Relaxed structures from a DFT study of the C11b MoSi2(110) / one sheet of h-BN / C11b MoSi2(110) junction

They can include metastable forms and reference structures, such as a clean host or a free molecule. Learned potentials proposed many of the starting structures, and made any amorphous part.

The stack (3 B, 10 Mo, 3 N and 20 Si atoms), relaxed in r2SCAN+rVV10 under constraints:
36
Lattice="4.4216 0 0 2.2066 3.8316 0 0 0 38" pbc="T T F"
Si 1.096 0.634 6.5
Mo 3.314 1.916 6.5
Si 5.532 3.198 6.5
Mo 0 0 8.775
Si 2.218 1.282 8.775
Si 4.41 2.549 8.775
Si 1.099 0.636 11.046
Si 5.528 3.196 11.048
Mo 3.314 1.916 11.054
Si 2.219 1.282 13.337
Si 4.409 2.547 13.343
Mo 6.627 3.83 13.32
Si 1.094 0.626 15.57
Mo 3.319 1.913 15.572
Si 5.544 3.201 15.562
N 3.328 1.931 18.156
N 1.119 0.652 18.307
B 4.069 0.651 18.283
B 1.855 1.927 18.332
B 4.063 3.209 18.308
N 5.536 3.208 18.459
Si 1.155 0.662 21.046
Mo 5.558 3.207 21.044
Si 3.331 1.921 21.054
Si 0.025 0.013 23.28
Mo 2.245 1.297 23.296
Si 4.464 2.579 23.274
Si 1.144 0.661 25.57
Si 3.343 1.933 25.568
Mo 5.558 3.213 25.563
Si 0.026 0.015 27.841
Mo 2.244 1.297 27.841
Si 4.462 2.579 27.841
Si 1.148 0.663 30.116
Si 3.34 1.931 30.116
Mo 5.558 3.213 30.116

The stack (3 B, 10 Mo, 3 N and 20 Si atoms), relaxed in r2SCAN+rVV10 under constraints:
36
Lattice="4.4216 0 0 2.2066 3.8316 0 0 0 38" pbc="T T F"
Si 1.096 0.634 6.5
Mo 3.314 1.916 6.5
Si 5.532 3.198 6.5
Mo 0 0 8.775
Si 2.218 1.282 8.775
Si 4.41 2.549 8.775
Mo 3.314 1.916 11.045
Si 1.101 0.636 11.052
Si 5.527 3.195 11.052
Mo 0 0 13.308
Si 2.219 1.283 13.343
Si 4.409 2.548 13.343
Mo 3.314 1.915 15.54
Si 1.087 0.627 15.581
Si 5.542 3.203 15.581
N 1.106 0.642 18.52
B 4.056 0.632 18.518
B 1.832 1.917 18.518
N 3.313 1.917 18.515
B 4.053 3.201 18.518
N 5.52 3.194 18.52
Si 1.087 0.627 21.475
Mo 3.315 1.915 21.52
Si 5.542 3.203 21.475
Si 2.22 1.282 23.714
Si 4.409 2.548 23.714
Mo 2.207 3.831 23.75
Si 1.101 0.636 26.005
Mo 3.314 1.916 26.012
Si 5.528 3.195 26.005
Mo 0.001 0 28.282
Si 2.219 1.282 28.282
Si 4.411 2.549 28.282
Si 1.097 0.633 30.557
Mo 3.315 1.916 30.557
Si 5.533 3.198 30.557

The stack (3 B, 10 Mo, 3 N and 20 Si atoms), relaxed in r2SCAN+rVV10 under constraints:
36
Lattice="4.4216 0 0 2.2066 3.8316 0 0 0 38" pbc="T T F"
Si 1.096 0.634 6.5
Mo 3.314 1.916 6.5
Si 5.532 3.198 6.5
Mo 0 0 8.775
Si 2.218 1.282 8.775
Si 4.41 2.549 8.775
Si 1.099 0.631 11.045
Si 5.529 3.201 11.045
Mo 3.314 1.916 11.059
Mo 4.421 0 13.299
Si 2.211 1.256 13.315
Si 4.418 2.575 13.318
Si 3.328 0.637 15.534
Mo 5.522 1.925 15.519
Si 3.295 3.213 15.515
N 5.462 1.916 18.026
B 6.2 3.197 18.115
B 1.78 0.639 18.196
N 3.25 0.64 18.187
B 3.99 1.915 18.262
N 3.25 3.194 18.346
Si 3.339 0.648 20.905
Si 1.099 1.908 20.915
Mo 3.323 3.193 20.9
Si 2.212 0.004 23.139
Si 2.23 2.57 23.132
Mo 4.433 1.288 23.152
Si 3.332 0.651 25.429
Si 1.109 1.922 25.426
Mo 3.323 3.203 25.419
Si 2.213 0.005 27.699
Mo 4.431 1.287 27.699
Si 2.227 2.569 27.699
Si 3.335 0.653 29.974
Si 5.527 1.92 29.974
Mo 3.323 3.202 29.974

One of the parted halves (3 B, 5 Mo, 3 N and 10 Si atoms), relaxed in r2SCAN+rVV10 with the first 6 atoms held:
21
Lattice="4.4216 0 0 2.2066 3.8316 0 0 0 38" pbc="T T F"
Si 1.096 0.634 6.5
Mo 3.314 1.916 6.5
Si 5.532 3.198 6.5
Mo 0 0 8.775
Si 2.218 1.282 8.775
Si 4.41 2.549 8.775
Si 1.101 0.636 11.048
Si 5.53 3.196 11.049
Mo 3.316 1.916 11.05
Si 2.222 1.281 13.341
Si 4.414 2.548 13.34
Mo 2.21 3.831 13.316
Si 1.091 0.624 15.569
Mo 3.32 1.912 15.563
Si 5.547 3.2 15.568
N 3.311 1.925 18.205
B 4.054 0.64 18.28
B 1.831 1.924 18.301
B 4.05 3.207 18.301
N 1.104 0.648 18.382
N 5.519 3.2 18.382

One of the parted halves (5 Mo and 10 Si atoms), relaxed in r2SCAN+rVV10 with the first 6 atoms held:
15
Lattice="4.4216 0 0 2.2066 3.8316 0 0 0 38" pbc="T T F"
Si 0.026 0.015 27.841
Mo 2.244 1.297 27.841
Si 4.462 2.579 27.841
Si 1.148 0.663 30.116
Si 3.34 1.931 30.116
Mo 5.558 3.213 30.116
Si 1.156 0.676 21.015
Si 3.326 1.93 21.015
Mo 5.555 3.219 21.103
Si 0.021 0.018 23.272
Mo 2.242 1.302 23.315
Si 4.462 2.585 23.272
Si 1.141 0.663 25.562
Si 3.344 1.937 25.561
Mo 5.557 3.215 25.577
